Relaxed structures from a DFT study of the aqueous cleavage of the Si-N bond of Si(NHSiH3)2F-NHSiH3 (a cluster model of silicon nitride) by HF with HCl; 3 further explicit waters, its parts already together

They can include metastable forms and fragments. Learned potentials proposed many of the starting structures.

The reactants' complex (1 Cl, 2 F, 20 H, 3 N, 3 O and 4 Si atoms, singlet), relaxed in B3LYP-D4 in a continuum of water:
33
pbc="F F F"
F -0.268 1.146 -2.556
Si -0.574 1.134 -0.973
N -0.7 2.741 -0.482
Si -1.23 3.424 1.036
N -1.829 0.128 -0.506
Si -3.516 0.44 -0.204
N 0.954 0.38 -0.353
Si 2.495 1.363 -0.384
F 0.556 -0.361 2.251
Cl -1.487 -3.144 -0.405
O 0.535 -2.693 1.892
O 1.196 -2.116 -1.594
O 2.771 -3.041 0.463
H -0.372 3.426 -1.169
H -0.126 4.178 1.679
H -1.637 2.292 1.898
H -2.374 4.343 0.828
H -1.607 -0.884 -0.466
H -3.734 1.901 -0.291
H -4.368 -0.249 -1.205
H -3.893 -0.045 1.145
H 1.106 -0.533 -0.864
H 3.594 0.394 -0.222
H 2.4 2.306 0.744
H 2.535 2.049 -1.689
H 0.535 -1.444 2.107
H 0.789 0.092 0.646
H -0.166 -2.877 1.212
H 1.398 -2.896 1.427
H 1.283 -2.181 -2.557
H 0.323 -2.523 -1.366
H 2.346 -2.791 -0.391
H 3.061 -3.959 0.348

The products' complex (1 Cl, 2 F, 20 H, 3 N, 3 O and 4 Si atoms, singlet), relaxed in B3LYP-D4 in a continuum of water:
33
pbc="F F F"
F 2.258 -1.28 -2
Si 1.542 -0.461 -0.768
N 1.175 1.217 -0.873
Si 2.301 2.526 -0.691
N -0.184 -0.906 -1.702
Si -0.494 -0.211 -3.334
N 0 -0.044 2.748
Si -0.322 1.736 2.489
F 3.065 -0.12 -0.106
Cl -2.832 -1.396 2.512
O 1.105 -1.382 0.538
O -0.994 -3.062 0.575
O -2.586 -0.034 -0.329
H 0.229 1.508 -1.108
H 2.859 2.651 0.677
H 3.44 2.419 -1.638
H 1.55 3.771 -0.998
H -0.229 -1.93 -1.76
H -1.535 -1.032 -3.991
H 0.756 -0.228 -4.115
H -0.978 1.168 -3.123
H 0.529 -0.495 1.96
H 0.995 2.387 2.399
H -1.082 2.166 3.679
H -1.107 1.83 1.25
H 0.521 -0.238 3.613
H -0.992 -0.644 -1.097
H 0.332 -2.005 0.492
H -1.619 -2.634 1.207
H -0.749 -3.9 0.996
H -3.324 -0.369 -0.861
H -2.718 -0.441 0.558
H -0.911 -0.569 2.805

An intermediate (1 Cl, 2 F, 20 H, 3 N, 3 O and 4 Si atoms, singlet), relaxed in B3LYP-D4 in a continuum of water:
33
pbc="F F F"
F -0.74 0.136 -1.392
Si -0.098 0.532 0.12
N 0.775 1.944 -0.474
Si 1.779 3.024 0.401
N -1.718 1.566 0.546
Si -2.864 1.92 -0.805
N 1.402 -0.693 -0.195
Si 1.825 -1.097 -1.904
F 0.424 0.745 1.708
Cl 1.391 -3.939 0.652
O -1.075 -0.926 0.759
O -0.17 -2.289 2.802
O -1.331 -3.104 -0.65
H 0.688 2.135 -1.469
H 1.06 3.736 1.496
H 2.299 4.048 -0.543
H 2.947 2.353 1.038
H -2.224 1.09 1.304
H -2.11 2.567 -1.893
H -3.492 0.649 -1.209
H -3.884 2.848 -0.267
H 1.296 -1.597 0.301
H 1.897 0.155 -2.679
H 0.804 -2.02 -2.427
H 3.152 -1.751 -1.874
H 2.216 -0.254 0.251
H -1.398 2.45 0.958
H -0.751 -1.349 1.617
H 0.442 -1.812 3.385
H 0.402 -2.883 2.257
H -0.48 -3.496 -0.334
H -1.216 -2.993 -1.606
H -1.251 -1.693 0.125

An intermediate (1 Cl, 2 F, 20 H, 3 N, 3 O and 4 Si atoms, singlet), relaxed in B3LYP-D4 in a continuum of water:
33
pbc="F F F"
F 1.936 -0.326 -1.082
Si 0.676 0.366 -0.178
N -0.195 -1.354 -0.148
Si 0.606 -2.782 -0.902
N 1.644 -0.113 1.441
Si 2.409 1.225 2.386
N -0.227 0.769 -1.864
Si -0.197 2.487 -2.433
F 1.472 1.862 -0.227
Cl -0.519 -2.057 2.949
O -0.636 1.006 0.724
O -2.876 -0.215 1.64
O -2.844 -0.585 -1.123
H -0.401 -1.602 0.847
H 1.896 -3.004 -0.223
H 0.751 -2.531 -2.348
H -0.3 -3.929 -0.669
H 2.374 -0.797 1.203
H 2.824 0.634 3.678
H 1.401 2.277 2.604
H 3.586 1.7 1.637
H -1.211 0.465 -1.775
H -1.123 2.556 -3.585
H 1.178 2.8 -2.86
H -0.677 3.345 -1.337
H 0.164 0.176 -2.608
H 0.997 -0.635 2.07
H -0.564 1.947 0.934
H -2.427 -0.935 2.127
H -3.078 -0.554 -0.166
H -2.108 0.337 1.352
H -1.144 -1.242 -0.558
H -3.386 -1.29 -1.507

An intermediate (1 Cl, 2 F, 20 H, 3 N, 3 O and 4 Si atoms, singlet), relaxed in B3LYP-D4 in a continuum of water:
33
pbc="F F F"
F -0.619 1.69 -1.223
Si -0.483 0.968 0.342
N -0.475 2.515 1.088
Si -0.82 4.045 0.356
N -1.814 -0.064 0.01
Si -2.774 -0.112 -1.428
N 1.188 0.316 -0.208
Si 2.169 1.294 -1.387
F -0.184 0.181 1.881
Cl 1.238 -2.464 -1.781
O 0.399 -2.34 2.144
O 2.666 -2.531 1.002
O -0.858 -3.509 0.276
H -0.362 2.525 2.1
H 0.206 4.47 -0.629
H -0.85 5.049 1.452
H -2.137 4.073 -0.331
H -2.073 -0.727 0.738
H -3.48 1.166 -1.702
H -1.991 -0.46 -2.642
H -3.798 -1.169 -1.224
H 1.044 -0.62 -0.662
H 2.128 2.701 -0.954
H 1.616 1.083 -2.733
H 3.543 0.756 -1.291
H 0.158 -1.372 2.111
H 1.757 0.099 0.621
H -0.196 -2.816 1.437
H 1.359 -2.418 1.762
H 2.361 -2.602 0.064
H 3.133 -3.362 1.189
H -1.748 -3.162 0.107
H -0.304 -3.204 -0.487

An intermediate (1 Cl, 2 F, 20 H, 3 N, 3 O and 4 Si atoms, singlet), relaxed in B3LYP-D4 in a continuum of water:
33
pbc="F F F"
F 0.473 0.719 -2.026
Si 0.156 1.101 -0.413
N 1.104 2.515 -0.434
Si 1.39 3.651 0.853
N -1.656 1.023 -0.792
Si -2.818 1.973 0.243
N 0.86 -0.53 0.08
Si 2.613 -0.542 0.568
F -0.271 1.354 1.22
Cl -0.797 -2.217 2.226
O -2.251 -1.677 -0.568
O 0.571 -4.344 0.363
O 0.124 -2.632 -1.704
H 1.548 2.738 -1.325
H 0.144 4.303 1.321
H 2.293 4.691 0.301
H 2.048 3.022 2.024
H -1.798 1.244 -1.787
H -2.24 3.309 0.468
H -4.058 2.059 -0.557
H -3.038 1.211 1.483
H 0.727 -1.217 -0.697
H 3.381 -0.059 -0.594
H 2.935 -1.942 0.903
H 2.736 0.351 1.733
H 0.313 -0.942 0.876
H -1.934 -0.006 -0.725
H -1.96 -1.887 0.349
H 0.128 -3.755 1.02
H 0.05 -5.161 0.368
H 0.446 -2.907 -2.575
H 0.324 -3.374 -1.078
H -1.543 -2.07 -1.125

An intermediate (1 Cl, 2 F, 20 H, 3 N, 3 O and 4 Si atoms, singlet), relaxed in B3LYP-D4 in a continuum of water:
33
pbc="F F F"
F 2.231 0.315 -1.211
Si 0.822 0.763 -0.353
N 0.104 -0.835 -0.677
Si 0.916 -2.218 -1.287
N 1.705 0.184 1.315
Si 2.306 1.434 2.459
N 0.108 1.543 -2.026
Si -1.221 0.634 -2.836
F 1.517 2.311 -0.079
Cl -0.053 -1.619 3.455
O -0.618 1.289 0.519
O -2.086 -0.098 1.941
O -3.281 -1.742 0.302
H -0.778 -1.045 -0.217
H 2.113 -2.621 -0.493
H 1.377 -2.058 -2.691
H -0.04 -3.359 -1.253
H 2.487 -0.421 1.036
H 2.723 0.734 3.696
H 1.203 2.365 2.762
H 3.474 2.109 1.862
H 0.897 1.647 -2.675
H -1.769 1.563 -3.858
H -2.283 0.319 -1.867
H -0.664 -0.546 -3.518
H -0.19 2.506 -1.831
H 1.07 -0.449 1.839
H -0.59 2.206 0.826
H -1.441 -0.651 2.503
H -2.563 -0.745 1.32
H -1.465 0.523 1.325
H -3.15 -1.421 -0.606
H -2.858 -2.616 0.318

An intermediate (1 Cl, 2 F, 20 H, 3 N, 3 O and 4 Si atoms, singlet), relaxed in B3LYP-D4 in a continuum of water:
33
pbc="F F F"
F -0.46 -1.95 -0.362
Si -0.307 -0.334 -0.948
N 0.061 -0.892 -2.527
Si -0.056 -2.508 -3.139
N 1.152 -0.165 0.224
Si 2.202 -1.624 0.529
N -1.871 0.061 -0.306
Si -3.064 -1.102 0.209
F -0.023 1.327 -1.398
Cl 1.034 0.472 3.397
O 2.307 2.736 1.669
O -1.395 1.847 1.985
O 0.111 3.194 0.472
H 0.277 -0.175 -3.217
H -1.406 -3.097 -2.95
H 0.926 -3.438 -2.529
H 0.219 -2.435 -4.597
H 1.739 0.621 -0.087
H 2.447 -2.27 -0.771
H 3.459 -1.089 1.092
H 1.515 -2.498 1.49
H -2.261 0.936 -0.662
H -2.664 -1.756 1.477
H -4.318 -0.341 0.446
H -3.346 -2.156 -0.797
H 0.109 2.612 -0.333
H 0.83 0.135 1.171
H 2.014 2.051 2.321
H 2.643 3.477 2.198
H -1.629 1.153 1.325
H -0.558 2.72 1.127
H -0.725 1.411 2.567
H 1.04 3.076 0.921
